Relaxed point defects in MgS (P63/mmc)

Each is one defect in a periodic cell, named by the atoms that it adds and removes. Nearby atoms may have rearranged, and its site needn't be the most stable one. Unless it was free, the lattice is the bulk crystal's, which may come from another functional.

N in place of one S atom (Mg28NS27, charge +1), loosely relaxed in r2SCAN:
56
Lattice="-7.3256 -6.3441 0 -9.157 3.1721 0 0 0 -12.1525" pbc="T T T"
S -11.023 0.022 -12.137
S -7.378 -0.037 -12.128
S -9.165 -3.173 -12.041
Mg -5.508 -1.09 -10.661
Mg -10.96 -4.26 -10.627
Mg -7.304 -4.216 -10.638
Mg -12.823 -1.069 -10.647
Mg -9.173 -1.067 -10.622
Mg -1.836 -1.061 -10.65
Mg -7.31 2.075 -10.636
S -9.134 -5.326 -9.115
S -14.627 -2.125 -9.115
S -11.002 -2.112 -9.115
S -7.302 -2.126 -9.116
S -3.684 -2.128 -9.114
S -5.482 1.038 -9.115
S -9.167 1.07 -9.115
Mg -10.961 -4.261 -7.604
Mg -7.305 -4.216 -7.592
Mg -12.824 -1.069 -7.584
Mg -9.173 -1.067 -7.609
Mg -5.51 -1.09 -7.569
Mg -1.836 -1.061 -7.581
Mg -7.31 2.075 -7.595
S -9.168 -3.172 -6.189
S -12.729 -3.25 -6.073
S -11.024 0.022 -6.093
S -7.379 -0.036 -6.101
S -16.413 -3.157 -6.04
S -5.554 -3.22 -5.973
S -3.655 -0.005 -6.044
Mg -14.435 -2.223 -4.702
Mg -5.608 0.895 -4.692
Mg -9.021 -5.299 -4.614
Mg -3.681 -2.098 -4.577
Mg -10.935 -2.018 -4.64
Mg -9.169 1.088 -4.591
Mg -7.577 -2.304 -4.493
S -10.251 -3.864 -3.039
N -8.404 -3.938 -3.04
S -12.862 -1.076 -3.038
S -5.557 -1.099 -3.038
S -1.811 -1.009 -3.038
S -9.2 -0.885 -3.038
S -7.21 2.159 -3.038
Mg -7.575 -2.301 -1.582
Mg -9.019 -5.298 -1.463
Mg -3.68 -2.096 -1.498
Mg -9.167 1.088 -1.485
Mg -14.435 -2.223 -1.373
Mg -10.934 -2.018 -1.437
Mg -5.607 0.895 -1.384
S -5.551 -3.218 -0.103
S -16.412 -3.158 -0.037
S -12.728 -3.25 -0.005
S -3.654 -0.003 -0.032

N in place of one S atom (Mg28NS27, charge +3), loosely relaxed in r2SCAN:
56
Lattice="-7.3256 -6.3441 0 -9.157 3.1721 0 0 0 -12.1525" pbc="T T T"
S -9.155 2.952 -11.779
Mg -10.938 -4.194 -10.679
Mg -12.814 -1.027 -10.679
Mg -9.191 -0.97 -10.669
Mg -5.507 -1.009 -10.651
Mg -7.316 -3.978 -10.585
Mg -2.03 -1.114 -10.597
Mg -7.106 2.129 -10.568
S -9.112 -5.249 -9.182
S -14.65 -2.058 -9.16
S -10.963 -2.076 -9.169
S -9.168 1.13 -9.153
S -3.707 -2.121 -9.127
S -7.342 -2.011 -9.118
S -5.437 1.078 -9.132
Mg -10.942 -4.2 -7.642
Mg -7.318 -4.192 -7.582
Mg -12.801 -1.031 -7.618
Mg -9.193 -1.003 -7.619
Mg -5.516 -1.04 -7.616
Mg -1.812 -1.045 -7.603
Mg -7.338 2.176 -7.621
S -12.754 -3.177 -6.168
S -3.713 -0.026 -6.164
S -7.339 0.099 -6.161
S -9.115 -3.182 -6.054
S -10.996 0.019 -6.103
S -7.327 -6.264 -6.044
S -5.535 -3.178 -6.037
Mg -9.347 -5.382 -4.765
Mg -14.46 -2.206 -4.761
Mg -7.322 -1.886 -4.772
Mg -10.973 -2.106 -4.654
Mg -9.172 1.1 -4.685
Mg -3.68 -2.118 -4.637
Mg -5.499 1.068 -4.647
S -10.952 -4.235 -3.101
S -12.866 -1.051 -3.093
S -9.124 -1.132 -3.109
S -5.557 -1.082 -3.076
S -1.817 -1.012 -3.085
S -7.354 2.177 -3.084
Mg -9.186 0.927 -1.689
Mg -9.347 -5.325 -1.499
Mg -14.468 -2.129 -1.487
Mg -10.976 -2.114 -1.545
Mg -3.686 -2.101 -1.545
Mg -5.504 1.092 -1.545
Mg -7.321 -1.878 -1.403
N -7.328 -5.688 -0.96
S -9.095 -3.162 -0.096
S -5.55 -3.142 -0.07
S -10.981 0.042 -0.089
S -12.773 -3.145 -0.024
S -3.702 0.001 -0.024
S -7.374 0.142 -0.024

N in place of one S atom (Mg28NS27, charge +2, atomic moments summing to 0.6 μB), relaxed in r2SCAN:
56
Lattice="-7.3256 -6.3441 0 -9.157 3.1721 0 0 0 -12.1525" pbc="T T T"
S -12.729 -3.191 -12.075
S -10.975 0.011 -12.143
S -3.668 -0.024 -12.145
S -7.315 0.061 -12.105
Mg -10.924 -4.239 -10.62
Mg -7.283 -4.208 -10.643
Mg -9.143 -1.059 -10.628
Mg -5.474 -1.063 -10.627
Mg -1.796 -1.077 -10.629
Mg -12.786 -1.05 -10.628
Mg -7.267 2.134 -10.603
S -9.101 -5.298 -9.114
S -14.621 -2.087 -9.118
S -10.935 -2.11 -9.116
S -7.286 -2.107 -9.117
S -3.646 -2.123 -9.115
S -9.127 1.085 -9.114
S -5.445 1.054 -9.113
Mg -10.922 -4.236 -7.609
Mg -7.282 -4.208 -7.588
Mg -12.787 -1.051 -7.603
Mg -9.144 -1.061 -7.604
Mg -5.474 -1.063 -7.605
Mg -1.796 -1.075 -7.602
Mg -7.267 2.141 -7.632
S -12.731 -3.193 -6.154
S -9.1 -3.169 -6.056
S -10.973 0.012 -6.086
S -3.667 -0.024 -6.085
S -7.315 0.068 -6.129
S -16.384 -3.16 -6.048
S -5.51 -3.194 -5.992
Mg -9.12 -5.446 -4.808
Mg -14.411 -2.221 -4.716
Mg -10.954 -2.058 -4.655
Mg -7.324 -1.922 -4.715
Mg -5.505 1.034 -4.651
Mg -3.646 -2.128 -4.576
Mg -9.15 1.048 -4.587
N -9.483 -4.577 -3.036
S -11.076 -4.094 -3.038
S -12.859 -1.086 -3.037
S -9.105 -1.123 -3.04
S -5.524 -1.078 -3.038
S -1.795 -1.135 -3.037
S -7.274 2.166 -3.039
Mg -3.647 -2.127 -1.499
Mg -9.149 1.045 -1.49
Mg -14.412 -2.223 -1.359
Mg -10.953 -2.057 -1.421
Mg -7.326 -1.923 -1.364
Mg -5.506 1.035 -1.424
Mg -9.12 -5.445 -1.262
S -5.511 -3.194 -0.087
S -16.385 -3.162 -0.028
S -9.101 -3.171 -0.02

N in place of one S atom (Mg28NS27, charge -1), relaxed in r2SCAN:
56
Lattice="-7.3256 -6.3441 0 -9.157 3.1721 0 0 0 -12.1525" pbc="T T T"
Mg -10.992 -4.237 -10.683
Mg -7.324 -4.232 -10.653
Mg -12.822 -1.082 -10.676
Mg -9.131 -1.055 -10.673
Mg -5.491 -1.051 -10.685
Mg -1.847 -1.046 -10.674
Mg -7.313 2.107 -10.684
S -9.151 -5.289 -9.121
S -14.647 -2.113 -9.121
S -10.974 -2.113 -9.118
S -7.315 -2.117 -9.121
S -3.664 -2.124 -9.119
S -9.159 1.067 -9.119
S -5.487 1.057 -9.118
Mg -10.987 -4.239 -7.556
Mg -7.325 -4.233 -7.587
Mg -12.822 -1.083 -7.564
Mg -9.13 -1.055 -7.566
Mg -5.494 -1.051 -7.555
Mg -1.846 -1.043 -7.564
Mg -7.315 2.111 -7.555
S -7.327 -6.33 -6.07
S -12.813 -3.179 -6.082
S -9.139 -3.183 -6.068
S -5.509 -3.188 -6.072
S -10.985 -0.005 -6.085
S -7.327 -0.003 -6.083
S -3.663 -0.006 -6.083
Mg -11.025 -2.131 -4.578
Mg -3.655 -2.087 -4.581
Mg -9.13 1.025 -4.579
Mg -5.495 1.048 -4.592
Mg -8.888 -5.139 -4.407
Mg -7.326 -2.423 -4.417
Mg -14.907 -1.97 -4.419
S -10.974 -4.239 -3.041
N -7.324 -4.239 -3.046
S -9.174 -1.106 -3.042
S -5.504 -1.086 -3.04
S -1.793 -1.061 -3.042
S -12.853 -1.037 -3.04
S -7.338 2.121 -3.042
Mg -8.902 -5.148 -1.662
Mg -7.33 -2.438 -1.674
Mg -14.921 -1.969 -1.67
Mg -11.025 -2.131 -1.504
Mg -3.655 -2.088 -1.502
Mg -9.129 1.024 -1.504
Mg -5.498 1.05 -1.491
S -7.327 -6.333 -0.01
S -12.816 -3.176 -0.005
S -9.14 -3.183 -0.014
S -5.509 -3.187 -0.014
S -10.985 -0.005 -0.001
S -7.326 -0.008 -0.003
S -3.657 -0.002 -0.009

N in place of one S atom (Mg28NS27, atomic moments summing to 0.6 μB), loosely relaxed in r2SCAN:
56
Lattice="-7.3256 -6.3441 0 -9.157 3.1721 0 0 0 -12.1525" pbc="T T T"
S -12.785 -3.202 -12.126
S -9.167 -3.172 -12.13
Mg -9.146 -1.056 -10.659
Mg -5.503 -1.054 -10.674
Mg -1.847 -1.051 -10.667
Mg -7.323 2.092 -10.657
Mg -10.965 -4.259 -10.648
Mg -7.323 -4.228 -10.65
Mg -12.816 -1.067 -10.646
S -9.137 -5.298 -9.115
S -14.649 -2.113 -9.115
S -10.979 -2.123 -9.114
S -7.317 -2.12 -9.116
S -3.678 -2.12 -9.114
S -9.163 1.071 -9.115
S -5.489 1.051 -9.114
Mg -10.966 -4.26 -7.582
Mg -7.323 -4.228 -7.58
Mg -12.817 -1.067 -7.584
Mg -9.146 -1.055 -7.572
Mg -5.504 -1.055 -7.556
Mg -1.847 -1.051 -7.564
Mg -7.324 2.093 -7.574
S -12.787 -3.203 -6.105
S -9.169 -3.171 -6.1
S -11.009 -0.003 -6.075
S -7.337 -0.004 -6.06
S -3.658 -0.004 -6.073
S -7.312 -6.323 -6.037
S -5.519 -3.206 -6.035
Mg -14.553 -2.184 -4.666
Mg -11.002 -2.125 -4.584
Mg -3.667 -2.073 -4.577
Mg -9.173 1.035 -4.579
Mg -5.491 1.015 -4.588
Mg -8.99 -5.152 -4.467
Mg -7.383 -2.345 -4.467
S -11.001 -4.216 -3.039
N -7.721 -4.008 -3.039
S -9.213 -1.077 -3.038
S -5.53 -1.093 -3.038
S -12.916 -1.05 -3.038
S -1.805 -1.033 -3.038
S -7.359 2.17 -3.039
Mg -8.989 -5.153 -1.609
Mg -7.383 -2.345 -1.61
Mg -11.001 -2.125 -1.492
Mg -3.666 -2.072 -1.499
Mg -9.173 1.035 -1.497
Mg -5.49 1.015 -1.488
Mg -14.552 -2.184 -1.41
S -7.31 -6.324 -0.04
S -5.517 -3.206 -0.042
S -11.008 -0.003 -0.002
S -7.337 -0.004 -0.017
S -3.658 -0.003 -0.004
